Relaxed structures: P63mc ZnO(0001)A on P-3m1 AgScSe2(10-10)

8 cells of ZnO(0001)A on 3 of AgScSe2(10-10), with [11-20] along [0001]; the film is strained by +4.1% and +2.0% in the plane and −3.3% along its normal. The learned potential PET-MAD placed the film on the substrate, for up to three pairs of terminations. DFT then relaxed up to 6 Å on each side of the interface, with the rest of the substrate held and the rest of the film rigid, and the same atoms of each slab alone.

The strained slab of P63mc ZnO(0001)A alone (72 O and 72 Zn atoms), relaxed in r2SCAN+rVV10:
144
Lattice="0 6.591 0 -11.6552 0 0 0 0 35.84" pbc="T T F"
O -8.924 4.317 7.087
O -3.096 4.318 7.087
Zn -9.78 2.848 8.057
Zn -3.952 2.848 8.057
Zn -7.237 4.316 8.102
Zn -1.409 4.317 8.102
Zn -9.78 5.786 8.057
Zn -3.952 5.786 8.057
O -10.659 1.022 8.487
Zn -6.763 1.021 8.53
O -4.831 1.022 8.487
Zn -0.935 1.021 8.53
O -11.155 4.317 8.642
O -5.327 4.317 8.642
O -7.878 2.534 8.781
O -2.05 2.535 8.782
O -7.878 6.098 8.782
O -2.05 6.099 8.782
Zn -10.717 1.019 10.591
Zn -4.89 1.019 10.591
Zn -10.902 4.315 10.593
Zn -5.074 4.315 10.593
Zn -7.912 2.664 10.727
Zn -2.085 2.665 10.727
Zn -7.912 5.965 10.727
Zn -2.085 5.965 10.727
O -6.835 1.019 11.188
O -1.008 1.02 11.188
O -9.854 2.69 11.184
O -4.026 2.69 11.184
O -6.954 4.315 11.238
O -1.126 4.315 11.238
O -9.854 5.939 11.184
O -4.026 5.939 11.184
Zn -6.922 1.016 13.183
Zn -1.094 1.016 13.183
Zn -9.835 2.664 13.183
Zn -4.008 2.664 13.183
Zn -6.922 4.312 13.183
Zn -1.094 4.312 13.183
Zn -9.835 5.96 13.183
Zn -4.008 5.96 13.183
O -10.826 1.017 13.709
O -4.998 1.017 13.709
O -7.912 2.665 13.709
O -2.084 2.665 13.709
O -10.826 4.313 13.709
O -4.998 4.313 13.709
O -7.912 5.96 13.709
O -2.084 5.96 13.709
Zn -10.82 1.017 15.7
Zn -4.993 1.017 15.7
Zn -7.907 2.665 15.7
Zn -2.079 2.665 15.7
Zn -10.82 4.313 15.7
Zn -4.993 4.313 15.7
Zn -7.907 5.961 15.7
Zn -2.079 5.961 15.7
O -6.917 1.017 16.224
O -1.089 1.017 16.224
O -9.831 2.665 16.224
O -4.003 2.665 16.224
O -6.917 4.313 16.224
O -1.089 4.313 16.224
O -9.831 5.96 16.224
O -4.003 5.96 16.224
Zn -6.922 1.016 18.215
Zn -1.094 1.016 18.215
Zn -9.835 2.664 18.215
Zn -4.008 2.664 18.215
Zn -6.922 4.312 18.215
Zn -1.094 4.312 18.215
Zn -9.835 5.96 18.215
Zn -4.008 5.96 18.215
O -10.826 1.017 18.741
O -4.998 1.017 18.741
O -7.912 2.665 18.741
O -2.084 2.665 18.741
O -10.826 4.313 18.741
O -4.998 4.313 18.741
O -7.912 5.96 18.741
O -2.084 5.96 18.741
Zn -10.82 1.017 20.731
Zn -4.993 1.017 20.731
Zn -7.907 2.665 20.731
Zn -2.079 2.665 20.731
Zn -10.82 4.313 20.731
Zn -4.993 4.313 20.731
Zn -7.907 5.961 20.731
Zn -2.079 5.961 20.731
O -6.917 1.017 21.255
O -1.089 1.017 21.255
O -9.831 2.665 21.255
O -4.003 2.665 21.255
O -6.917 4.313 21.255
O -1.089 4.313 21.255
O -9.831 5.96 21.255
O -4.003 5.96 21.255
Zn -6.922 1.016 23.247
Zn -1.094 1.016 23.247
Zn -9.835 2.664 23.247
Zn -4.008 2.664 23.247
Zn -6.922 4.312 23.247
Zn -1.094 4.312 23.247
Zn -9.835 5.96 23.247
Zn -4.008 5.96 23.247
O -10.826 1.017 23.773
O -4.998 1.017 23.773
O -7.912 2.665 23.773
O -2.084 2.665 23.773
O -10.826 4.313 23.773
O -4.998 4.313 23.773
O -7.912 5.96 23.773
O -2.084 5.96 23.773
Zn -10.822 1.016 25.752
Zn -5.019 1.017 25.754
Zn -7.893 2.638 25.751
Zn -2.066 2.69 25.751
Zn -10.847 4.312 25.754
Zn -4.995 4.311 25.752
Zn -2.066 5.934 25.751
Zn -7.894 5.985 25.751
O -6.916 1.017 26.268
O -1.075 1.018 26.309
O -9.838 2.652 26.303
O -4.01 2.678 26.307
O -6.903 4.313 26.309
O -1.088 4.312 26.268
O -4.01 5.948 26.303
O -9.837 5.973 26.307
Zn -1.433 1.017 28.239
Zn -3.852 2.393 28.247
Zn -9.679 2.929 28.245
Zn -7.261 4.312 28.239
Zn -9.679 5.689 28.247
Zn -3.851 6.224 28.245
Zn -6.921 1.014 28.32
Zn -1.094 4.31 28.32
O -5.028 1.013 28.728
O -7.9 2.628 28.746
O -10.856 4.308 28.728
O -2.072 5.924 28.746
O -2.074 2.701 28.75
O -7.902 5.996 28.75

The interface (21 Ag, 72 O, 21 Sc, 42 Se and 72 Zn atoms), relaxed in r2SCAN+rVV10:
228
Lattice="0 6.591 0 -11.6552 0 0 0 0 60.48" pbc="T T F"
Se -9.712 1.601 7.269
Se -5.827 1.601 7.269
Se -1.942 1.601 7.269
Sc -7.771 2.927 8.452
Sc -3.886 2.927 8.452
Sc -0.001 2.927 8.452
Ag -7.774 6.527 8.509
Ag -3.889 6.527 8.509
Ag -0.004 6.527 8.509
Se -9.715 4.685 9.364
Se -5.83 4.685 9.364
Se -1.944 4.685 9.364
Se -7.77 1.694 10.748
Se -3.885 1.694 10.748
Se 0 1.694 10.748
Sc -9.713 3.292 11.748
Sc -5.828 3.292 11.748
Sc -1.943 3.292 11.748
Ag -9.715 6.482 11.687
Ag -5.83 6.482 11.687
Ag -1.945 6.482 11.687
Se -7.77 4.833 12.86
Se -3.885 4.833 12.86
Se 0 4.833 12.86
Se -9.713 1.758 13.982
Se -5.828 1.758 13.982
Se -1.942 1.758 13.982
Ag -7.77 0 15.103
Ag -3.885 0 15.103
Ag 0 0 15.103
Sc -7.77 3.295 15.103
Sc -3.885 3.295 15.103
Sc 0 3.295 15.103
Se -9.713 4.833 16.225
Se -5.828 4.833 16.225
Se -1.942 4.833 16.225
Se -7.77 1.758 17.346
Se -3.885 1.758 17.346
Se 0 1.758 17.346
Ag -9.713 0 18.468
Ag -5.828 0 18.468
Ag -1.942 0 18.468
Sc -9.713 3.295 18.468
Sc -5.828 3.295 18.468
Sc -1.942 3.295 18.468
Se -7.77 4.833 19.59
Se -3.885 4.833 19.59
Se 0 4.833 19.59
Se -9.713 1.758 20.711
Se -5.828 1.758 20.711
Se -1.942 1.758 20.711
Ag -7.77 0 21.832
Ag -3.885 0 21.832
Ag 0 0 21.832
Sc -7.77 3.295 21.832
Sc -3.885 3.295 21.832
Sc 0 3.295 21.832
Se -9.713 4.833 22.954
Se -5.828 4.833 22.954
Se -1.942 4.833 22.954
Se -7.77 1.758 24.076
Se -3.885 1.758 24.076
Se 0 1.758 24.076
Sc -9.712 3.329 25.139
Sc -5.82 3.328 25.142
Sc -1.934 3.33 25.152
Ag -9.727 0.163 25.352
Ag -5.791 0.173 25.407
Ag -1.95 0.153 25.407
Se -3.878 4.933 26.139
Se -7.764 4.957 26.129
Se -11.638 4.919 26.183
Se -5.809 1.946 27.547
Se -1.909 1.943 27.544
Se -9.708 1.939 27.589
Sc -3.817 3.643 28.337
Sc -7.766 3.662 28.336
Ag -0.08 0.191 28.513
Sc -0.01 3.665 28.473
Ag -7.624 0.293 28.673
Se -1.967 5.054 29.446
Se -9.641 5.177 29.439
Se -5.775 4.941 29.507
Ag -5.95 0.42 31.098
Zn -5.859 3.833 31.826
Zn -2.824 5.374 31.819
Zn -8.875 5.287 31.853
Zn -0.013 0.456 32.038
Zn -2.906 2.064 32.039
Zn -8.722 2.058 32.099
O -3.852 0.406 32.188
O -1.04 2.036 32.185
O -6.804 2.159 32.173
O -3.917 3.73 32.224
O -9.737 0.43 32.282
O -9.669 3.635 32.322
O -7.008 5.301 32.342
O -1.016 5.505 32.371
Zn -3.933 0.411 34.178
Zn -6.758 2.072 34.202
Zn -0.959 2.158 34.151
Zn -9.787 3.732 34.236
Zn -9.732 0.428 34.334
Zn -3.91 3.749 34.274
Zn -6.845 5.412 34.26
Zn -0.979 5.368 34.267
O -2.922 2.085 34.734
O -5.822 0.441 34.783
O -11.651 0.486 34.78
O -8.697 2.071 34.757
O -5.83 3.74 34.764
O -0.011 3.74 34.821
O -8.773 5.374 34.804
O -2.938 5.383 34.784
Zn -5.837 0.442 36.761
Zn -0.009 0.442 36.761
Zn -8.75 2.09 36.761
Zn -2.923 2.09 36.761
Zn -5.837 3.738 36.761
Zn -0.009 3.738 36.761
Zn -8.75 5.386 36.761
Zn -2.923 5.386 36.761
O -9.741 0.443 37.287
O -3.913 0.443 37.287
O -6.827 2.091 37.287
O -0.999 2.091 37.287
O -9.741 3.739 37.287
O -3.913 3.739 37.287
O -6.827 5.386 37.287
O -0.999 5.386 37.287
Zn -9.735 0.443 39.278
Zn -3.908 0.443 39.278
Zn -6.822 2.091 39.278
Zn -0.994 2.091 39.278
Zn -9.735 3.739 39.278
Zn -3.908 3.739 39.278
Zn -6.822 5.386 39.278
Zn -0.994 5.386 39.278
O -5.832 0.443 39.802
O -0.004 0.443 39.802
O -8.745 2.091 39.802
O -2.918 2.091 39.802
O -5.832 3.738 39.802
O -0.004 3.738 39.802
O -8.745 5.386 39.802
O -2.918 5.386 39.802
Zn -5.837 0.442 41.793
Zn -0.009 0.442 41.793
Zn -8.75 2.09 41.793
Zn -2.923 2.09 41.793
Zn -5.837 3.738 41.793
Zn -0.009 3.738 41.793
Zn -8.75 5.386 41.793
Zn -2.923 5.386 41.793
O -9.741 0.443 42.319
O -3.913 0.443 42.319
O -6.827 2.091 42.319
O -0.999 2.091 42.319
O -9.741 3.739 42.319
O -3.913 3.739 42.319
O -6.827 5.386 42.319
O -0.999 5.386 42.319
Zn -9.735 0.443 44.31
Zn -3.908 0.443 44.31
Zn -6.822 2.091 44.31
Zn -0.994 2.091 44.31
Zn -9.735 3.739 44.31
Zn -3.908 3.739 44.31
Zn -6.822 5.386 44.31
Zn -0.994 5.386 44.31
O -5.832 0.443 44.834
O -0.004 0.443 44.834
O -8.745 2.091 44.834
O -2.918 2.091 44.834
O -5.832 3.738 44.834
O -0.004 3.738 44.834
O -8.745 5.386 44.834
O -2.918 5.386 44.834
Zn -5.837 0.442 46.825
Zn -0.009 0.442 46.825
Zn -8.75 2.09 46.825
Zn -2.923 2.09 46.825
Zn -5.837 3.738 46.825
Zn -0.009 3.738 46.825
Zn -8.75 5.386 46.825
Zn -2.923 5.386 46.825
O -9.741 0.443 47.351
O -3.913 0.443 47.351
O -6.827 2.091 47.351
O -0.999 2.091 47.351
O -9.741 3.739 47.351
O -3.913 3.739 47.351
O -6.827 5.386 47.351
O -0.999 5.386 47.351
Zn -9.775 0.43 49.347
Zn -3.911 0.45 49.308
Zn -6.81 2.128 49.344
Zn -9.738 3.746 49.308
Zn -3.947 3.725 49.347
Zn -0.982 5.424 49.344
Zn -0.967 2.062 49.351
Zn -6.794 5.357 49.351
O -5.843 0.456 49.804
O -8.749 2.087 49.815
O -2.9 2.09 49.822
O -0.016 3.751 49.804
O -8.727 5.385 49.822
O -2.921 5.382 49.815
O -0.007 0.436 50.058
O -5.834 3.731 50.058
Zn -5.702 0.504 51.783
Zn -2.95 1.986 51.791
Zn -8.924 2.2 51.761
Zn -11.53 3.799 51.783
Zn -8.777 5.281 51.791
Zn -3.097 5.495 51.761
Zn -11.644 0.457 52.108
Zn -5.816 3.752 52.108
O -9.612 0.447 52.419
O -3.907 0.471 52.397
O -1.035 2.216 52.442
O -3.785 3.742 52.419
O -9.735 3.767 52.397
O -6.863 5.511 52.442
O -6.862 2.005 52.533
O -1.034 5.3 52.533
Zn -7.773 0.487 53.248
Zn -1.945 3.783 53.248

The strained slab of P63mc ZnO(0001)A alone (72 O and 72 Zn atoms), relaxed in r2SCAN+rVV10:
144
Lattice="0 6.591 0 -11.6552 0 0 0 0 34.56" pbc="T T F"
Zn -0.057 0.465 6.691
Zn -8.766 2.137 6.693
Zn -2.937 2.09 6.693
Zn -5.885 3.761 6.691
Zn -8.764 5.386 6.694
Zn -2.938 5.433 6.693
O -9.769 0.466 6.866
O -3.857 0.466 6.896
O -1.073 2.036 6.897
O -6.902 2.191 6.896
O -9.684 3.762 6.896
O -3.941 3.761 6.866
O -6.901 5.331 6.897
O -1.075 5.487 6.896
Zn -3.993 0.464 8.838
Zn -6.824 2.064 8.837
Zn -0.997 2.158 8.838
Zn -9.82 3.76 8.838
Zn -0.997 5.36 8.836
Zn -6.824 5.454 8.838
Zn -9.766 0.464 8.97
Zn -3.938 3.759 8.97
O -0.03 0.463 9.41
O -8.778 2.109 9.412
O -2.95 2.114 9.412
O -5.858 3.759 9.41
O -8.778 5.41 9.412
O -2.95 5.405 9.412
O -5.862 0.464 9.455
O -0.035 3.759 9.455
Zn -5.868 0.461 11.405
Zn -0.041 0.461 11.405
Zn -8.782 2.109 11.405
Zn -2.954 2.109 11.405
Zn -5.868 3.757 11.405
Zn -0.041 3.757 11.405
Zn -8.782 5.404 11.405
Zn -2.954 5.404 11.405
O -9.772 0.462 11.931
O -3.945 0.462 11.931
O -6.859 2.11 11.931
O -1.031 2.11 11.931
O -9.772 3.757 11.931
O -3.945 3.757 11.931
O -6.859 5.405 11.931
O -1.031 5.405 11.931
Zn -9.767 0.462 13.921
Zn -3.939 0.462 13.921
Zn -6.853 2.11 13.921
Zn -1.026 2.11 13.921
Zn -9.767 3.757 13.921
Zn -3.939 3.757 13.921
Zn -6.853 5.405 13.921
Zn -1.026 5.405 13.921
O -5.863 0.462 14.445
O -0.036 0.462 14.445
O -8.777 2.109 14.445
O -2.95 2.109 14.445
O -5.863 3.757 14.445
O -0.036 3.757 14.445
O -8.777 5.405 14.445
O -2.95 5.405 14.445
Zn -5.868 0.461 16.437
Zn -0.041 0.461 16.437
Zn -8.782 2.109 16.437
Zn -2.954 2.109 16.437
Zn -5.868 3.757 16.437
Zn -0.041 3.757 16.437
Zn -8.782 5.404 16.437
Zn -2.954 5.404 16.437
O -9.772 0.462 16.963
O -3.945 0.462 16.963
O -6.859 2.11 16.963
O -1.031 2.11 16.963
O -9.772 3.757 16.963
O -3.945 3.757 16.963
O -6.859 5.405 16.963
O -1.031 5.405 16.963
Zn -9.767 0.462 18.953
Zn -3.939 0.462 18.953
Zn -6.853 2.11 18.953
Zn -1.026 2.11 18.953
Zn -9.767 3.757 18.953
Zn -3.939 3.757 18.953
Zn -6.853 5.405 18.953
Zn -1.026 5.405 18.953
O -5.863 0.462 19.477
O -0.036 0.462 19.477
O -8.777 2.109 19.477
O -2.95 2.109 19.477
O -5.863 3.757 19.477
O -0.036 3.757 19.477
O -8.777 5.405 19.477
O -2.95 5.405 19.477
Zn -5.868 0.461 21.469
Zn -0.041 0.461 21.469
Zn -8.782 2.109 21.469
Zn -2.954 2.109 21.469
Zn -5.868 3.757 21.469
Zn -0.041 3.757 21.469
Zn -8.782 5.404 21.469
Zn -2.954 5.404 21.469
O -9.772 0.462 21.995
O -3.945 0.462 21.995
O -6.859 2.11 21.995
O -1.031 2.11 21.995
O -9.772 3.757 21.995
O -3.945 3.757 21.995
O -6.859 5.405 21.995
O -1.031 5.405 21.995
Zn -9.807 0.449 23.991
Zn -3.942 0.469 23.951
Zn -6.841 2.147 23.988
Zn -0.998 2.081 23.995
Zn -3.979 3.744 23.991
Zn -9.77 3.764 23.951
Zn -6.826 5.376 23.995
Zn -1.014 5.442 23.988
O -5.875 0.474 24.448
O -0.048 3.77 24.448
O -8.78 2.105 24.459
O -2.931 2.108 24.465
O -8.759 5.404 24.465
O -2.953 5.401 24.459
O -0.039 0.454 24.701
O -5.866 3.75 24.701
Zn -5.734 0.523 26.426
Zn -2.982 2.004 26.434
Zn -8.956 2.219 26.405
Zn -11.562 3.818 26.426
Zn -8.809 5.3 26.434
Zn -3.128 5.514 26.405
Zn -0.021 0.475 26.752
Zn -5.848 3.771 26.752
O -3.939 0.49 27.04
O -9.767 3.786 27.04
O -9.644 0.465 27.063
O -1.067 2.235 27.086
O -3.817 3.761 27.063
O -6.895 5.53 27.086
O -6.894 2.023 27.177
O -1.066 5.319 27.177
Zn -7.805 0.506 27.892
Zn -1.977 3.801 27.892
